Relaxed structures from a DFT study of gaseous W(CO)5; name: pentacarbonyltungsten

They can include metastable forms and fragments. An ion may have rearranged or come apart. Learned potentials proposed many of the starting structures.

The neutral form of W(CO)5 (5 C, 5 O and 1 W atoms, singlet), relaxed in ωB97X-D3(BJ):
11
pbc="F F F"
W -0.455 -0.073 -0.229
C 0.499 -1.177 -1.682
O 1.081 -1.776 -2.457
C -1.352 1.041 1.253
O -1.794 1.665 2.098
C 1.26 0.206 0.64
O 2.276 0.37 1.155
C -0.704 -1.778 0.9
O -0.782 -2.708 1.552
C -0.133 1.639 -1.326
O 0.105 2.592 -1.904

The cation of W(CO)5 (5 C, 5 O and 1 W atoms, charge +1, doublet), relaxed in ωB97X-D3(BJ):
11
pbc="F F F"
W -0.402 -0.069 -0.21
C 0.533 -1.119 -1.78
O 1.063 -1.659 -2.613
C -1.378 0.973 1.337
O -1.873 1.517 2.188
C 1.354 0.236 0.708
O 2.346 0.408 1.225
C -0.798 -1.769 0.972
O -0.991 -2.661 1.631
C -0.044 1.622 -1.41
O 0.19 2.52 -2.048

The anion of W(CO)5 (5 C, 5 O and 1 W atoms, charge -1, doublet), relaxed in ωB97X-D3(BJ):
11
pbc="F F F"
W 0.178 -0.107 0.231
C 1.912 0.618 -0.556
O 2.896 1.031 -1.001
C 0.531 -1.899 -0.672
O 0.73 -2.912 -1.191
C -1.367 -0.948 1.259
O -2.242 -1.43 1.841
C 0.008 1.579 1.364
O -0.091 2.535 2.006
C -0.942 0.566 -1.21
O -1.613 0.967 -2.071
